Relaxed structures from a DFT study of CHCH2CH2C adsorbed on Ir(111)

They can include metastable forms and reference structures, such as a clean host or a free molecule. Learned potentials proposed many of the starting structures, and made any amorphous part.

A slab (C4H5Ir96), relaxed in rev-vdW-DF2 with the first 64 atoms held:
105
Lattice="10.9144 0 0 -5.4572 9.4522 0 0 0 27.5" pbc="T T F"
Ir 1.364 0.788 6
Ir 4.093 0.788 6
Ir 6.822 0.788 6
Ir 9.55 0.788 6
Ir 0 3.151 6
Ir 2.729 3.151 6
Ir 5.457 3.151 6
Ir 8.186 3.151 6
Ir -1.364 5.514 6
Ir 1.364 5.514 6
Ir 4.093 5.514 6
Ir 6.822 5.514 6
Ir -2.729 7.877 6
Ir 0 7.877 6
Ir 2.729 7.877 6
Ir 5.457 7.877 6
Ir 0 0 8.228
Ir 2.729 0 8.228
Ir 5.457 0 8.228
Ir 8.186 0 8.228
Ir -1.364 2.363 8.228
Ir 1.364 2.363 8.228
Ir 4.093 2.363 8.228
Ir 6.822 2.363 8.228
Ir -2.729 4.726 8.228
Ir 0 4.726 8.228
Ir 2.729 4.726 8.228
Ir 5.457 4.726 8.228
Ir -4.093 7.089 8.228
Ir -1.364 7.089 8.228
Ir 1.364 7.089 8.228
Ir 4.093 7.089 8.228
Ir 0 1.575 10.456
Ir 2.729 1.575 10.456
Ir 5.457 1.575 10.456
Ir 8.186 1.575 10.456
Ir -1.364 3.938 10.456
Ir 1.364 3.938 10.456
Ir 4.093 3.938 10.456
Ir 6.822 3.938 10.456
Ir -2.729 6.301 10.456
Ir 0 6.301 10.456
Ir 2.729 6.301 10.456
Ir 5.457 6.301 10.456
Ir -4.093 8.665 10.456
Ir -1.364 8.665 10.456
Ir 1.364 8.665 10.456
Ir 4.093 8.665 10.456
Ir 1.364 0.788 12.684
Ir 4.093 0.788 12.684
Ir 6.822 0.788 12.684
Ir 9.55 0.788 12.684
Ir 0 3.151 12.684
Ir 2.729 3.151 12.684
Ir 5.457 3.151 12.684
Ir 8.186 3.151 12.684
Ir -1.364 5.514 12.684
Ir 1.364 5.514 12.684
Ir 4.093 5.514 12.684
Ir 6.822 5.514 12.684
Ir -2.729 7.877 12.684
Ir 0 7.877 12.684
Ir 2.729 7.877 12.684
Ir 5.457 7.877 12.684
Ir -1.353 2.368 14.893
Ir 1.381 2.368 14.898
Ir 4.091 2.372 14.899
Ir 6.827 2.367 14.89
Ir -2.72 4.727 14.907
Ir 0.019 4.748 14.909
Ir 2.73 4.734 14.887
Ir 5.451 4.731 14.894
Ir -1.359 7.09 14.898
Ir 1.361 7.074 14.9
Ir 4.08 7.069 14.919
Ir 6.82 7.08 14.905
Ir -2.729 9.449 14.892
Ir 2.734 9.444 14.896
Ir 5.458 9.445 14.897
Ir 0.004 9.45 14.906
Ir 2.745 1.519 17.073
Ir 0.009 1.564 17.081
Ir 5.472 1.585 17.083
Ir 8.211 1.584 17.079
Ir -1.348 3.929 17.082
Ir 1.338 3.87 17.128
Ir 6.835 3.935 17.085
Ir -2.705 6.293 17.085
Ir 5.489 6.309 17.083
Ir -4.086 8.652 17.081
Ir -1.364 8.664 17.077
Ir 1.382 8.714 17.056
Ir 4.104 8.659 17.08
Ir 4.166 3.895 17.171
Ir -0.015 6.321 17.22
Ir 2.716 6.335 17.291
C 2.763 4.581 18.385
C 1.266 6.637 18.822
H 1.225 7.684 19.198
C 2.538 4.722 19.853
H 0.396 5.057 20.029
C 1.32 5.656 20.004
H 2.383 3.74 20.331
H 3.433 5.185 20.304
H 1.376 6.217 20.951

A slab (C4H5Ir96), relaxed in rev-vdW-DF2 with the first 64 atoms held:
105
Lattice="10.9144 0 0 -5.4572 9.4522 0 0 0 27.5" pbc="T T F"
Ir 1.364 0.788 6
Ir 4.093 0.788 6
Ir 6.822 0.788 6
Ir 9.55 0.788 6
Ir 0 3.151 6
Ir 2.729 3.151 6
Ir 5.457 3.151 6
Ir 8.186 3.151 6
Ir -1.364 5.514 6
Ir 1.364 5.514 6
Ir 4.093 5.514 6
Ir 6.822 5.514 6
Ir -2.729 7.877 6
Ir 0 7.877 6
Ir 2.729 7.877 6
Ir 5.457 7.877 6
Ir 0 0 8.228
Ir 2.729 0 8.228
Ir 5.457 0 8.228
Ir 8.186 0 8.228
Ir -1.364 2.363 8.228
Ir 1.364 2.363 8.228
Ir 4.093 2.363 8.228
Ir 6.822 2.363 8.228
Ir -2.729 4.726 8.228
Ir 0 4.726 8.228
Ir 2.729 4.726 8.228
Ir 5.457 4.726 8.228
Ir -4.093 7.089 8.228
Ir -1.364 7.089 8.228
Ir 1.364 7.089 8.228
Ir 4.093 7.089 8.228
Ir 0 1.575 10.456
Ir 2.729 1.575 10.456
Ir 5.457 1.575 10.456
Ir 8.186 1.575 10.456
Ir -1.364 3.938 10.456
Ir 1.364 3.938 10.456
Ir 4.093 3.938 10.456
Ir 6.822 3.938 10.456
Ir -2.729 6.301 10.456
Ir 0 6.301 10.456
Ir 2.729 6.301 10.456
Ir 5.457 6.301 10.456
Ir -4.093 8.665 10.456
Ir -1.364 8.665 10.456
Ir 1.364 8.665 10.456
Ir 4.093 8.665 10.456
Ir 1.364 0.788 12.684
Ir 4.093 0.788 12.684
Ir 6.822 0.788 12.684
Ir 9.55 0.788 12.684
Ir 0 3.151 12.684
Ir 2.729 3.151 12.684
Ir 5.457 3.151 12.684
Ir 8.186 3.151 12.684
Ir -1.364 5.514 12.684
Ir 1.364 5.514 12.684
Ir 4.093 5.514 12.684
Ir 6.822 5.514 12.684
Ir -2.729 7.877 12.684
Ir 0 7.877 12.684
Ir 2.729 7.877 12.684
Ir 5.457 7.877 12.684
Ir 0.007 0.009 14.922
Ir 2.719 0.003 14.889
Ir -1.344 2.363 14.906
Ir 1.366 2.356 14.888
Ir 4.085 2.36 14.901
Ir 6.829 2.355 14.904
Ir -2.725 4.725 14.893
Ir 0.004 4.718 14.887
Ir 2.73 4.723 14.916
Ir 5.456 4.727 14.892
Ir -1.36 7.091 14.9
Ir 1.385 7.074 14.909
Ir 4.087 7.085 14.91
Ir 6.812 7.097 14.897
Ir 0.007 9.447 14.899
Ir 2.739 9.444 14.902
Ir -0.043 6.335 17.05
Ir 5.484 1.55 17.082
Ir 8.22 1.56 17.085
Ir 4.193 3.919 17.063
Ir 6.845 3.935 17.08
Ir -1.403 3.956 17.074
Ir 1.338 4.014 17.149
Ir -2.733 6.301 17.079
Ir 5.466 6.295 17.084
Ir -4.084 8.626 17.08
Ir -1.365 8.673 17.086
Ir 1.383 8.661 17.089
Ir 4.087 8.651 17.095
Ir 2.792 1.55 17.15
Ir 0.006 1.575 17.222
Ir 2.753 6.252 17.269
C 1.469 2.412 18.399
C 1.958 5.085 18.832
H 1.164 5.654 19.349
H 3.628 3.803 19.454
C 1.723 2.813 19.832
C 2.61 4.095 19.796
H 0.758 3.049 20.314
H 2.202 2.003 20.407
H 2.718 4.525 20.806

A slab (C4H5Ir96), relaxed in rev-vdW-DF2 with the first 64 atoms held:
105
Lattice="10.9144 0 0 -5.4572 9.4522 0 0 0 27.5" pbc="T T F"
Ir 1.364 0.788 6
Ir 4.093 0.788 6
Ir 6.822 0.788 6
Ir 9.55 0.788 6
Ir 0 3.151 6
Ir 2.729 3.151 6
Ir 5.457 3.151 6
Ir 8.186 3.151 6
Ir -1.364 5.514 6
Ir 1.364 5.514 6
Ir 4.093 5.514 6
Ir 6.822 5.514 6
Ir -2.729 7.877 6
Ir 0 7.877 6
Ir 2.729 7.877 6
Ir 5.457 7.877 6
Ir 0 0 8.228
Ir 2.729 0 8.228
Ir 5.457 0 8.228
Ir 8.186 0 8.228
Ir -1.364 2.363 8.228
Ir 1.364 2.363 8.228
Ir 4.093 2.363 8.228
Ir 6.822 2.363 8.228
Ir -2.729 4.726 8.228
Ir 0 4.726 8.228
Ir 2.729 4.726 8.228
Ir 5.457 4.726 8.228
Ir -4.093 7.089 8.228
Ir -1.364 7.089 8.228
Ir 1.364 7.089 8.228
Ir 4.093 7.089 8.228
Ir 0 1.575 10.456
Ir 2.729 1.575 10.456
Ir 5.457 1.575 10.456
Ir 8.186 1.575 10.456
Ir -1.364 3.938 10.456
Ir 1.364 3.938 10.456
Ir 4.093 3.938 10.456
Ir 6.822 3.938 10.456
Ir -2.729 6.301 10.456
Ir 0 6.301 10.456
Ir 2.729 6.301 10.456
Ir 5.457 6.301 10.456
Ir -4.093 8.665 10.456
Ir -1.364 8.665 10.456
Ir 1.364 8.665 10.456
Ir 4.093 8.665 10.456
Ir 1.364 0.788 12.684
Ir 4.093 0.788 12.684
Ir 6.822 0.788 12.684
Ir 9.55 0.788 12.684
Ir 0 3.151 12.684
Ir 2.729 3.151 12.684
Ir 5.457 3.151 12.684
Ir 8.186 3.151 12.684
Ir -1.364 5.514 12.684
Ir 1.364 5.514 12.684
Ir 4.093 5.514 12.684
Ir 6.822 5.514 12.684
Ir -2.729 7.877 12.684
Ir 0 7.877 12.684
Ir 2.729 7.877 12.684
Ir 5.457 7.877 12.684
Ir -1.364 2.368 14.897
Ir 1.369 2.366 14.9
Ir 4.095 2.359 14.905
Ir 6.822 2.358 14.895
Ir -2.723 4.742 14.927
Ir 0.011 4.733 14.899
Ir 2.726 4.733 14.899
Ir 5.458 4.724 14.893
Ir -4.08 7.081 14.93
Ir -1.353 7.1 14.872
Ir 1.365 7.085 14.88
Ir 4.085 7.085 14.906
Ir -5.453 9.446 14.894
Ir -2.725 9.443 14.896
Ir -0.003 9.429 14.908
Ir 2.731 9.435 14.896
Ir 0.008 1.572 17.079
Ir 2.742 1.568 17.085
Ir 5.467 1.573 17.082
Ir 8.191 1.568 17.08
Ir -1.349 3.899 17.076
Ir 1.376 3.899 17.078
Ir 4.099 3.938 17.088
Ir 6.82 3.915 17.081
Ir -2.73 6.285 17.14
Ir 5.445 6.284 17.09
Ir -4.113 8.685 17.079
Ir 4.139 8.678 17.077
Ir -0.01 6.262 17.173
Ir 2.774 6.276 17.203
Ir -1.382 8.704 17.194
Ir 1.392 8.723 17.152
C 1.394 7.127 18.391
C -1.208 7.197 18.58
H -2.287 6.68 18.876
C 1.007 7.169 19.841
C -0.535 7.378 19.953
H 1.28 6.203 20.298
H -0.771 8.384 20.336
H 1.562 7.958 20.374
H -0.951 6.651 20.669

A slab (C4H5Ir96), relaxed in rev-vdW-DF2 with the first 64 atoms held:
105
Lattice="10.9144 0 0 -5.4572 9.4522 0 0 0 27.5" pbc="T T F"
Ir 1.364 0.788 6
Ir 4.093 0.788 6
Ir 6.822 0.788 6
Ir 9.55 0.788 6
Ir 0 3.151 6
Ir 2.729 3.151 6
Ir 5.457 3.151 6
Ir 8.186 3.151 6
Ir -1.364 5.514 6
Ir 1.364 5.514 6
Ir 4.093 5.514 6
Ir 6.822 5.514 6
Ir -2.729 7.877 6
Ir 0 7.877 6
Ir 2.729 7.877 6
Ir 5.457 7.877 6
Ir 0 0 8.228
Ir 2.729 0 8.228
Ir 5.457 0 8.228
Ir 8.186 0 8.228
Ir -1.364 2.363 8.228
Ir 1.364 2.363 8.228
Ir 4.093 2.363 8.228
Ir 6.822 2.363 8.228
Ir -2.729 4.726 8.228
Ir 0 4.726 8.228
Ir 2.729 4.726 8.228
Ir 5.457 4.726 8.228
Ir -4.093 7.089 8.228
Ir -1.364 7.089 8.228
Ir 1.364 7.089 8.228
Ir 4.093 7.089 8.228
Ir 0 1.575 10.456
Ir 2.729 1.575 10.456
Ir 5.457 1.575 10.456
Ir 8.186 1.575 10.456
Ir -1.364 3.938 10.456
Ir 1.364 3.938 10.456
Ir 4.093 3.938 10.456
Ir 6.822 3.938 10.456
Ir -2.729 6.301 10.456
Ir 0 6.301 10.456
Ir 2.729 6.301 10.456
Ir 5.457 6.301 10.456
Ir -4.093 8.665 10.456
Ir -1.364 8.665 10.456
Ir 1.364 8.665 10.456
Ir 4.093 8.665 10.456
Ir 1.364 0.788 12.684
Ir 4.093 0.788 12.684
Ir 6.822 0.788 12.684
Ir 9.55 0.788 12.684
Ir 0 3.151 12.684
Ir 2.729 3.151 12.684
Ir 5.457 3.151 12.684
Ir 8.186 3.151 12.684
Ir -1.364 5.514 12.684
Ir 1.364 5.514 12.684
Ir 4.093 5.514 12.684
Ir 6.822 5.514 12.684
Ir -2.729 7.877 12.684
Ir 0 7.877 12.684
Ir 2.729 7.877 12.684
Ir 5.457 7.877 12.684
Ir -0.001 0.005 14.89
Ir 2.731 0.001 14.901
Ir 5.468 0.004 14.893
Ir 6.824 2.349 14.902
Ir 9.551 2.344 14.91
Ir 1.369 2.368 14.896
Ir 4.093 2.372 14.901
Ir 0.007 4.729 14.902
Ir 2.733 4.744 14.915
Ir 5.457 4.728 14.902
Ir 8.189 4.718 14.894
Ir -4.093 7.089 14.895
Ir -1.354 7.09 14.895
Ir 1.395 7.084 14.92
Ir 4.08 7.083 14.908
Ir 2.732 9.444 14.879
Ir 0.053 1.59 17.084
Ir 2.74 1.569 17.082
Ir 5.431 1.589 17.076
Ir -1.365 3.923 17.082
Ir 1.361 3.931 17.077
Ir 4.11 3.929 17.084
Ir 6.844 3.925 17.084
Ir -2.719 6.291 17.076
Ir -0.017 6.289 17.081
Ir 5.486 6.291 17.08
Ir 1.314 8.643 17.139
Ir 4.174 8.634 17.114
Ir -4.077 8.659 17.08
Ir -1.354 8.656 17.077
Ir 8.194 1.599 17.188
Ir 2.749 6.255 17.372
C 2.765 9.387 18.344
C 2.478 6.6 19.216
H 1.715 5.997 19.735
C 2.749 9.089 19.813
H 4.261 7.547 19.898
C 3.174 7.611 20.082
H 1.737 9.269 20.213
H 8.902 0.31 20.344
H 2.985 7.388 21.145

A slab (C4H5Ir96), relaxed in rev-vdW-DF2 with the first 64 atoms held:
105
Lattice="10.9144 0 0 -5.4572 9.4522 0 0 0 27.5" pbc="T T F"
Ir 1.364 0.788 6
Ir 4.093 0.788 6
Ir 6.822 0.788 6
Ir 9.55 0.788 6
Ir 0 3.151 6
Ir 2.729 3.151 6
Ir 5.457 3.151 6
Ir 8.186 3.151 6
Ir -1.364 5.514 6
Ir 1.364 5.514 6
Ir 4.093 5.514 6
Ir 6.822 5.514 6
Ir -2.729 7.877 6
Ir 0 7.877 6
Ir 2.729 7.877 6
Ir 5.457 7.877 6
Ir 0 0 8.228
Ir 2.729 0 8.228
Ir 5.457 0 8.228
Ir 8.186 0 8.228
Ir -1.364 2.363 8.228
Ir 1.364 2.363 8.228
Ir 4.093 2.363 8.228
Ir 6.822 2.363 8.228
Ir -2.729 4.726 8.228
Ir 0 4.726 8.228
Ir 2.729 4.726 8.228
Ir 5.457 4.726 8.228
Ir -4.093 7.089 8.228
Ir -1.364 7.089 8.228
Ir 1.364 7.089 8.228
Ir 4.093 7.089 8.228
Ir 0 1.575 10.456
Ir 2.729 1.575 10.456
Ir 5.457 1.575 10.456
Ir 8.186 1.575 10.456
Ir -1.364 3.938 10.456
Ir 1.364 3.938 10.456
Ir 4.093 3.938 10.456
Ir 6.822 3.938 10.456
Ir -2.729 6.301 10.456
Ir 0 6.301 10.456
Ir 2.729 6.301 10.456
Ir 5.457 6.301 10.456
Ir -4.093 8.665 10.456
Ir -1.364 8.665 10.456
Ir 1.364 8.665 10.456
Ir 4.093 8.665 10.456
Ir 1.364 0.788 12.684
Ir 4.093 0.788 12.684
Ir 6.822 0.788 12.684
Ir 9.55 0.788 12.684
Ir 0 3.151 12.684
Ir 2.729 3.151 12.684
Ir 5.457 3.151 12.684
Ir 8.186 3.151 12.684
Ir -1.364 5.514 12.684
Ir 1.364 5.514 12.684
Ir 4.093 5.514 12.684
Ir 6.822 5.514 12.684
Ir -2.729 7.877 12.684
Ir 0 7.877 12.684
Ir 2.729 7.877 12.684
Ir 5.457 7.877 12.684
Ir 0.005 0 14.883
Ir 8.194 0.016 14.907
Ir -1.359 2.363 14.903
Ir 1.368 2.365 14.901
Ir 4.094 2.361 14.903
Ir 6.827 2.366 14.886
Ir 0.002 4.708 14.909
Ir 2.73 4.72 14.888
Ir 5.457 4.719 14.907
Ir 8.176 4.722 14.876
Ir -1.36 7.074 14.896
Ir 1.371 7.079 14.907
Ir 6.82 7.083 14.905
Ir -2.732 9.45 14.897
Ir 0.008 9.451 14.89
Ir 4.095 7.112 14.951
Ir 2.776 1.534 17.083
Ir 5.487 1.558 17.075
Ir 4.093 3.919 17.08
Ir 6.858 3.908 17.074
Ir -2.711 6.273 17.077
Ir 0.01 6.328 17.087
Ir 2.727 6.25 17.081
Ir 5.481 6.257 17.088
Ir -4.051 8.634 17.077
Ir 1.344 8.635 17.078
Ir 4.114 8.603 17.128
Ir -1.351 8.651 17.075
Ir 0.032 1.522 17.224
Ir 8.171 1.542 17.199
Ir 1.392 3.906 17.212
Ir -1.365 3.97 17.18
C -0.023 3.187 18.451
C 9.526 0.971 18.632
H 4.013 9.262 18.909
C -0.241 2.858 19.895
C 9.636 1.701 19.985
H 8.643 2.091 20.258
H 0.72 2.527 20.324
H -0.576 3.743 20.461
H 9.936 0.994 20.774
